Relaxed structures: Ni3In with Cu on 7 of 18 Ni sites and Zn on 2 of 6 In sites

The cell and atoms relaxed within their starting symmetry. The learned potential PET-MAD chose the sites of any additives.

The crystal (Cu7In4Ni11Zn2), relaxed in r2SCAN:
24
Lattice="6.7997 -0.0204 0.0107 0.5095 6.6214 0.1431 0.5393 0.6199 6.6306" pbc="T T T"
Ni 2.901 1.765 0.644
Cu 6.682 5.095 0.601
In 5.353 2.724 0.652
Ni 2.131 6.119 0.803
Ni 6.488 0.638 1.746
In 4.567 6.285 1.708
Ni 0.923 2.941 1.761
Cu 3.23 3.943 1.862
Cu 1.915 0.881 2.743
Ni 4.312 1.913 2.883
Cu 5.649 4.128 2.889
Zn 1.201 5.185 2.928
Zn 6.686 2.026 3.872
Ni 2.205 3.088 3.919
Ni 3.544 5.304 3.898
Cu 5.934 6.352 4.034
Cu 4.606 3.271 4.931
Ni 6.924 4.284 5.037
Ni 1.361 6.581 5.038
In 3.267 0.955 5.062
Ni 5.714 1.094 5.974
In 2.489 4.488 6.117
Ni 4.938 5.462 6.133
Cu 1.162 2.128 6.182
